Relaxed point defects in W2Pr3Li3O12 (Ia-3d)

Each is one defect in a periodic cell, named by the atoms that it adds and removes. Nearby atoms may have rearranged, and its site needn't be the most stable one. Unless it was free, the lattice is the bulk crystal's, which may come from another functional.

One interstitial H atom (HLi12O48Pr12W8, net moment 1 μB), relaxed in r2SCAN with the lattice free:
81
Lattice="6.2558 6.2836 -6.2768 6.2752 6.2872 6.2998 6.289 -6.3204 -6.2804" pbc="T T T"
O 12.219 0.631 -10.808
Li 10.989 -0.006 -9.45
W 9.432 3.103 -9.434
W 15.673 3.132 -9.37
O 13.902 2.476 -9.04
O 9.778 1.333 -8.794
Li 12.546 3.112 -7.845
O 8.785 3.491 -7.653
O 8.046 -0.378 -6.912
O 6.976 -4.538 -6.727
O 11.917 1.744 -6.652
O 13.198 4.466 -6.629
Li 9.393 -1.609 -6.288
W 12.539 -0.042 -6.292
Pr 9.414 1.55 -6.284
Li 9.417 4.702 -6.299
Pr 15.707 4.693 -6.23
O 6.9 1.775 -5.917
O 10.758 -0.402 -5.654
O 14.335 6.635 -5.653
O 8.074 5.929 -5.645
O 8.8 -2.802 -4.894
O 15.072 2.725 -4.874
O 10.047 3.491 -4.928
Pr 6.304 -3.161 -4.737
Li 6.23 3.101 -4.686
Pr 12.552 3.124 -4.689
O 6.623 -0.649 -4.496
O 12.903 0.596 -4.499
O 12.151 5.657 -4.515
O 9.049 1.337 -3.783
O 16.051 4.985 -3.818
O 9.772 7.648 -3.724
O 7.629 3.765 -3.515
O 13.904 8.8 -3.499
O 4.935 2.405 -3.426
Pr 4.709 0.005 -3.157
Li 7.848 -0.023 -3.157
Pr 10.984 -0.017 -3.133
W 9.406 3.127 -3.148
W 15.682 3.21 -3.125
Pr 7.837 6.274 -3.128
Li 10.974 6.273 -3.124
Pr 14.097 6.277 -3.144
O 4.95 -2.544 -2.792
O 11.187 2.482 -2.766
O 13.829 3.862 -2.811
O 9.053 -1.377 -2.488
O 9.775 4.91 -2.51
O 2.577 1.27 -2.432
O 6.672 0.599 -1.789
O 5.888 5.643 -1.794
O 12.168 6.918 -1.766
Pr 6.273 3.109 -1.583
Li 12.535 3.183 -1.578
Pr 12.554 9.422 -1.562
O 8.777 2.758 -1.36
O 3.724 3.456 -1.343
O 10.029 9.082 -1.319
O 4.517 -0.371 -0.659
O 10.811 0.333 -0.622
O 8.045 6.638 -0.638
O 11.909 4.488 -0.345
W 0.034 -0.006 -0.017
W 6.311 -0.036 -0.019
Li 9.439 1.55 -0.013
Pr 9.41 4.693 0.003
W 12.54 6.284 0.011
Li 9.39 7.852 0.028
Pr 3.246 1.563 0.132
O 5.676 1.771 0.364
O 6.892 4.505 0.373
O 11.944 10.792 0.383
O 10.757 6.644 0.637
O 10.071 2.738 1.357
Li 6.283 3.138 1.575
O 9.098 4.9 2.478
O 4.92 3.783 2.795
Li 7.806 6.102 3.006
H 7.987 7.665 4.313
O 6.664 5.653 4.488
